Relaxed structures from a DFT study of La on Hf's site in a stack of monoclinic HfO2(010) between Mo(110) electrodes

They can include metastable forms and reference structures, such as a clean host or a free molecule. Learned potentials proposed many of the starting structures, and made any amorphous part.

A periodic cell (Hf55LaMo75O112), relaxed in r2SCAN:
243
Lattice="10.59 0 0 -1.6816 10.0883 0 0.6864 0.2743 29.7696" pbc="T T T"
Mo 3.675 1.599 0.01
Mo 1.252 3.581 0.043
Mo 6.82 7.613 0.028
Mo 9.155 2.89 0.071
Mo 1.409 6.307 0.118
Mo 1.699 8.891 0.076
Mo 9.014 0.199 0.173
Mo 6.693 5.003 0.168
Mo 4.967 0.58 2.138
Mo 7.622 1.23 2.173
Mo -0.193 1.911 2.243
Mo 2.469 2.589 2.2
Mo 5.177 3.257 2.155
Mo 7.925 3.953 2.188
Mo -0.021 4.596 2.206
Mo 2.745 5.287 2.151
Mo 5.41 5.934 2.187
Mo 8.168 6.674 2.21
Mo 0.263 7.256 2.202
Mo 3.028 7.977 2.158
Mo 5.712 8.644 2.173
Mo 8.454 9.335 2.207
Mo 0.552 9.986 2.182
Mo 8.87 0.235 4.414
Mo 0.997 0.908 4.401
Mo 3.71 1.589 4.371
Mo 6.422 2.265 4.373
Mo 9.122 2.929 4.411
Mo 1.253 3.602 4.391
Mo 3.958 4.277 4.371
Mo 6.669 4.958 4.401
Mo 9.384 5.612 4.428
Mo 1.499 6.273 4.38
Mo 4.224 6.966 4.38
Mo 6.944 7.635 4.383
Mo -0.946 8.312 4.436
Mo 1.772 8.977 4.359
Mo 4.476 9.655 4.395
Mo 2.967 7.949 6.528
Mo 4.943 0.549 6.571
Mo 7.656 1.259 6.579
Mo 10.353 1.909 6.623
Mo 2.518 2.607 6.571
Mo 5.2 3.275 6.586
Mo 7.904 3.95 6.634
Mo 0.02 4.618 6.613
Mo 2.718 5.283 6.568
Mo 5.463 5.977 6.604
Mo 0.292 7.32 6.601
Mo 5.692 8.647 6.632
Mo 8.407 9.315 6.643
Mo 0.551 10.018 6.607
Mo 8.121 6.621 6.687
Mo 4.031 7.033 8.641
Mo 1.124 0.905 8.705
Mo 6.36 2.248 8.668
Mo 9.168 2.858 8.736
Mo 1.375 3.538 8.741
Mo 1.782 8.955 8.69
Mo 8.772 0.197 8.795
Mo 3.806 1.677 8.84
Mo 3.922 4.349 8.781
Mo 9.499 5.615 8.75
Mo -0.947 8.31 8.797
Mo 4.539 9.709 8.762
Mo 6.421 5.04 8.895
Mo 1.41 6.181 8.923
Mo 7.017 7.634 8.925
O 3.467 8.559 10.233
O 6.823 3.49 10.347
O 9.412 4.224 10.348
O 0.42 9.208 10.335
O 9.049 1.482 10.5
O 6.705 6.281 10.664
O 3.573 1.459 10.825
O 1.464 6.482 10.952
Hf 0.01 2.658 11.314
Hf 5.004 7.453 11.275
Hf 5.245 2.552 11.396
Hf -0.311 7.428 11.395
Hf 2.664 4.937 11.605
Hf 7.909 4.777 11.715
Hf 2.11 9.749 11.714
Hf 7.46 9.911 11.765
O 5.555 0.741 12.236
O 0.282 0.84 12.231
O 4.429 5.864 12.295
O 9.657 5.851 12.411
O 1.345 3.557 12.603
O 6.052 8.542 12.64
O 9.269 3.414 12.831
O 3.976 3.476 12.775
O 6.607 3.499 12.82
O 0.756 8.481 12.816
O 8.685 8.486 12.758
O 3.385 8.422 12.887
O 8.152 0.854 13.197
O 2.907 0.786 13.269
O 7.161 5.904 13.26
O 1.964 5.823 13.369
Hf 0.151 4.871 13.905
Hf 5.406 4.885 13.898
Hf -0.548 9.869 13.859
Hf 4.707 9.852 13.869
Hf 2.751 2.576 14.267
Hf 8.04 2.587 14.322
Hf 2.031 7.603 14.345
Hf 7.296 7.633 14.313
O 0.963 1.578 14.807
O 6.259 1.564 14.842
O 0.156 6.617 14.927
O 5.439 6.663 14.894
O 4.161 3.986 15.314
O 9.471 3.989 15.338
O 8.704 9.017 15.303
O 1.518 3.956 15.415
O 6.813 4.004 15.429
O 0.742 9.016 15.425
O 3.399 9.013 15.356
O 6.061 9.049 15.358
O 3.561 1.607 15.834
O 8.957 1.559 15.817
O 8.11 6.604 15.843
O 2.83 6.561 15.878
Hf 0.143 2.574 16.446
Hf 5.404 2.601 16.442
Hf -0.687 7.64 16.486
Hf 4.605 7.622 16.508
Hf 2.855 4.812 16.912
Hf 8.142 4.841 16.903
Hf 2.011 9.893 16.876
Hf 7.346 9.887 16.898
O 5.435 0.841 17.313
O 10.873 0.796 17.43
O 4.652 5.832 17.511
O 9.928 5.88 17.525
O 6.012 8.412 17.847
O 1.447 3.42 17.933
O 6.747 3.448 17.928
O 4.093 3.435 18.043
O 9.41 3.472 17.991
O 3.146 8.388 17.969
O 0.584 8.485 17.951
O 8.568 8.498 18.023
O 8.317 0.912 18.419
O 2.894 0.793 18.488
O 1.993 5.829 18.459
O 7.296 5.852 18.459
Hf 0.222 4.827 19.047
Hf 5.519 4.823 19.088
Hf -0.62 9.875 19.054
La 4.611 9.911 19.159
Hf 2.805 2.563 19.515
Hf 8.139 2.629 19.495
Hf 1.933 7.585 19.519
Hf 7.255 7.611 19.494
O 1.018 1.552 20.09
O 0.171 6.58 20.122
O 5.43 6.601 20.1
O 6.352 1.823 20.158
O 9.525 3.972 20.522
O 8.674 9.015 20.514
O 1.573 3.947 20.64
O 4.214 3.958 20.581
O 0.69 9.011 20.635
O 6.878 4.122 20.663
O 3.248 8.847 20.72
O 6.093 8.868 20.787
O 8.975 1.54 21.042
O 8.133 6.597 21.049
O 3.674 1.537 21.076
O 2.816 6.49 21.065
Hf 0.162 2.577 21.649
Hf -0.711 7.634 21.646
Hf 5.455 2.628 21.712
Hf 4.589 7.545 21.726
Hf 2.868 4.802 22.131
Hf 8.165 4.852 22.106
Hf 1.999 9.849 22.112
Hf 7.324 9.87 22.099
O 5.495 0.804 22.706
O 10.818 0.798 22.679
O 9.961 5.857 22.696
O 4.669 5.806 22.766
O 9.408 3.415 23.15
O 1.479 3.443 23.155
O 6.776 3.432 23.168
O 0.56 8.496 23.158
O 8.501 8.464 23.197
O 4.124 3.436 23.317
O 3.202 8.47 23.311
O 5.82 8.455 23.258
O 8.123 0.763 23.646
O 2.915 0.756 23.749
O 2.038 5.86 23.729
O 7.305 5.866 23.709
Hf 0.22 4.862 24.229
Hf 5.554 4.812 24.332
Hf -0.692 9.881 24.256
Hf 4.59 9.883 24.273
Hf 2.852 2.541 24.703
Hf 8.185 2.543 24.65
Hf 1.855 7.641 24.728
Hf 7.184 7.651 24.701
O 1.071 1.585 25.181
O 0.082 6.628 25.26
O 6.417 1.496 25.372
O 5.411 6.572 25.391
O 9.543 3.983 25.589
O 8.523 9.058 25.667
O 6.956 3.872 25.805
O 3.224 9.059 25.828
O 1.634 3.91 25.933
O 4.339 4.024 25.884
O 0.562 8.965 25.894
O 5.871 8.977 25.93
O 9.253 1.482 26.111
O 3.892 1.674 26.28
O 7.991 6.678 26.346
O 2.691 6.644 26.367
Hf 4.452 7.656 26.825
Hf 0.349 2.542 26.898
Hf 9.739 7.669 26.874
Hf 5.71 2.55 26.992
Hf 2.978 4.844 27.207
Hf 8.309 4.816 27.161
Hf 7.019 10.041 27.22
Hf 1.595 10.121 27.229
O 1.532 1.016 27.617
O 10.06 5.811 27.643
O 7.225 1.304 27.931
O 9.354 3.247 27.946
O 4.547 5.984 28.085
O 6.665 4.095 28.308
O 8.54 9.057 28.325
O 4.978 0.329 28.406
Mo 1.729 1.279 29.639
Mo 10.081 6.007 29.626
Mo 5.059 9.98 29.573
Mo 4.593 4.476 29.676
Mo 5.008 7.288 29.725
Mo -0.265 8.569 29.709
Mo 7.199 2.485 29.758

A periodic cell (Hf55LaMo75O112), relaxed in HSE06:
243
Lattice="10.59 0 0 -1.6816 10.0883 0 0.6864 0.2743 29.7696" pbc="T T T"
Mo 3.666 1.601 0.039
Mo 6.488 2.216 0.013
Mo 4.318 7.009 -0.003
Mo 9.144 2.858 0.085
Mo 1.253 3.557 0.096
Mo 6.814 7.623 0.062
Mo 1.679 8.879 0.125
Mo 9.013 0.199 0.206
Mo 6.688 4.989 0.189
Mo 1.375 6.315 0.171
Mo 4.959 0.568 2.156
Mo 7.606 1.222 2.183
Mo 2.462 2.566 2.219
Mo 5.165 3.248 2.167
Mo 7.917 3.947 2.188
Mo -0.033 4.577 2.22
Mo 2.735 5.279 2.174
Mo 5.404 5.922 2.194
Mo 8.157 6.669 2.228
Mo 0.248 7.234 2.223
Mo 3.024 7.964 2.172
Mo 5.707 8.636 2.19
Mo 8.44 9.331 2.222
Mo 0.542 9.972 2.199
Mo -0.203 1.899 2.262
Mo 8.862 0.221 4.422
Mo 0.991 0.896 4.401
Mo 3.7 1.576 4.378
Mo 6.419 2.255 4.375
Mo 9.11 2.912 4.413
Mo 1.246 3.59 4.397
Mo 3.947 4.261 4.37
Mo 6.66 4.944 4.4
Mo 9.373 5.591 4.429
Mo 1.495 6.256 4.383
Mo 4.218 6.954 4.381
Mo 6.937 7.623 4.379
Mo -0.952 8.302 4.448
Mo 1.763 8.962 4.358
Mo 4.47 9.641 4.402
Mo 2.959 7.931 6.521
Mo 4.942 0.533 6.56
Mo 7.65 1.245 6.577
Mo 10.345 1.895 6.615
Mo 2.513 2.593 6.568
Mo 5.199 3.255 6.58
Mo 7.904 3.931 6.623
Mo 0.017 4.604 6.597
Mo 2.716 5.271 6.556
Mo 5.46 5.959 6.586
Mo 0.288 7.306 6.587
Mo 5.684 8.632 6.621
Mo 8.404 9.307 6.636
Mo 0.549 10.011 6.612
Mo 8.116 6.599 6.68
Mo 6.338 2.245 8.648
Mo 4.021 7.024 8.616
Mo 1.152 0.866 8.703
Mo 9.179 2.842 8.709
Mo 1.373 3.51 8.701
Mo 3.918 4.353 8.745
Mo 9.507 5.595 8.718
Mo -0.934 8.279 8.749
Mo 1.781 8.922 8.683
Mo 4.523 9.687 8.729
Mo 8.765 0.183 8.757
Mo 3.817 1.672 8.827
Mo 6.399 5.022 8.88
Mo 1.401 6.162 8.902
Mo 7.007 7.614 8.873
O 3.474 8.526 10.192
O 6.816 3.496 10.317
O 9.393 4.212 10.316
O 0.367 9.241 10.27
O 9.068 1.474 10.454
O 6.706 6.267 10.617
O 3.572 1.48 10.801
O 1.449 6.477 10.917
Hf 5.039 7.438 11.223
Hf 0.003 2.669 11.287
Hf 5.24 2.569 11.371
Hf -0.307 7.432 11.362
Hf 2.665 4.952 11.585
Hf 7.91 4.78 11.694
Hf 2.112 9.776 11.691
Hf 7.447 9.927 11.747
O 5.531 0.765 12.235
O 0.25 0.866 12.238
O 4.421 5.891 12.286
O 9.65 5.868 12.387
O 1.334 3.578 12.579
O 6.038 8.552 12.618
O 8.671 8.512 12.743
O 9.26 3.434 12.814
O 3.969 3.498 12.757
O 6.6 3.516 12.8
O 0.748 8.499 12.777
O 3.358 8.466 12.882
O 2.885 0.8 13.237
O 8.131 0.867 13.171
O 7.146 5.921 13.225
O 1.946 5.844 13.338
Hf -0.553 9.881 13.841
Hf 0.15 4.885 13.887
Hf 5.405 4.899 13.882
Hf 4.702 9.861 13.852
Hf 2.751 2.583 14.255
Hf 8.038 2.593 14.311
Hf 2.025 7.617 14.328
Hf 7.293 7.639 14.299
O 0.978 1.581 14.811
O 6.272 1.567 14.845
O 0.162 6.625 14.919
O 5.455 6.665 14.898
O 4.166 3.99 15.304
O 9.475 3.991 15.327
O 8.707 9.017 15.294
O 6.064 9.052 15.342
O 1.521 3.961 15.398
O 6.817 4.004 15.418
O 0.745 9.02 15.406
O 3.405 9.016 15.354
O 3.578 1.609 15.806
O 8.97 1.564 15.796
O 8.122 6.607 15.822
O 2.844 6.568 15.852
Hf 0.142 2.583 16.438
Hf 5.402 2.607 16.433
Hf -0.689 7.647 16.476
Hf 4.603 7.628 16.5
Hf 2.857 4.828 16.903
Hf 8.144 4.851 16.896
Hf 2.013 9.903 16.868
Hf 7.347 9.899 16.89
O 5.417 0.859 17.329
O 10.857 0.81 17.437
O 4.637 5.847 17.518
O 9.916 5.893 17.53
O 6.01 8.43 17.842
O 1.445 3.439 17.927
O 6.743 3.46 17.928
O 0.582 8.501 17.943
O 4.089 3.452 18.037
O 9.408 3.488 17.986
O 3.145 8.405 17.966
O 8.566 8.514 18.018
O 8.3 0.925 18.403
O 1.981 5.845 18.443
O 7.284 5.865 18.443
O 2.878 0.808 18.47
Hf 0.225 4.838 19.044
Hf -0.615 9.886 19.05
Hf 5.523 4.834 19.086
La 4.617 9.915 19.151
Hf 2.81 2.567 19.514
Hf 8.143 2.632 19.496
Hf 1.938 7.592 19.521
Hf 7.258 7.617 19.493
O 1.04 1.554 20.105
O 0.19 6.583 20.135
O 5.45 6.606 20.112
O 6.389 1.8 20.196
O 9.536 3.971 20.523
O 8.685 9.015 20.517
O 1.584 3.947 20.644
O 4.225 3.955 20.585
O 0.702 9.01 20.638
O 6.886 4.117 20.658
O 3.263 8.855 20.722
O 6.1 8.875 20.788
O 9.004 1.542 21.032
O 8.153 6.599 21.038
O 3.702 1.534 21.062
O 2.839 6.495 21.056
Hf 0.169 2.582 21.655
Hf 5.461 2.628 21.718
Hf -0.705 7.639 21.651
Hf 4.598 7.554 21.73
Hf 2.876 4.813 22.138
Hf 8.169 4.859 22.107
Hf 2.012 9.857 22.12
Hf 7.333 9.88 22.102
O 5.483 0.819 22.741
O 10.811 0.811 22.701
O 9.951 5.87 22.717
O 4.663 5.818 22.782
O 6.781 3.444 23.175
O 9.411 3.431 23.154
O 1.483 3.458 23.169
O 0.567 8.505 23.17
O 8.505 8.479 23.204
O 4.126 3.45 23.328
O 3.206 8.486 23.322
O 5.825 8.468 23.27
O 8.122 0.774 23.646
O 2.903 0.769 23.741
O 2.029 5.873 23.724
O 7.297 5.879 23.7
Hf 0.226 4.872 24.236
Hf 5.564 4.821 24.338
Hf -0.682 9.886 24.266
Hf 4.603 9.89 24.29
Hf 2.861 2.54 24.719
Hf 8.197 2.544 24.663
Hf 1.87 7.646 24.745
Hf 7.195 7.656 24.715
O 1.09 1.581 25.207
O 0.11 6.629 25.293
O 6.453 1.497 25.403
O 5.437 6.572 25.413
O 9.563 3.974 25.602
O 8.544 9.047 25.684
O 6.972 3.878 25.809
O 3.25 9.042 25.846
O 4.354 4.02 25.905
O 0.584 8.972 25.914
O 1.658 3.895 25.964
O 5.889 8.972 25.954
O 9.258 1.481 26.142
O 3.924 1.657 26.28
O 8.022 6.668 26.339
O 2.731 6.626 26.361
Hf 4.472 7.642 26.85
Hf 0.364 2.529 26.924
Hf 9.749 7.671 26.888
Hf 5.727 2.569 27.007
Hf 2.993 4.842 27.236
Hf 8.33 4.813 27.174
Hf 1.609 10.131 27.26
Hf 7.002 10.056 27.262
O 1.55 1.012 27.649
O 10.058 5.821 27.679
O 7.199 1.291 27.977
O 9.389 3.261 27.969
O 4.552 5.973 28.123
O 6.714 4.075 28.317
O 8.524 9.085 28.375
O 4.967 0.292 28.477
Mo 10.058 6.027 29.644
Mo 5.031 9.975 29.609
Mo 1.731 1.279 29.661
Mo 4.555 4.482 29.725
Mo -0.299 8.55 29.73
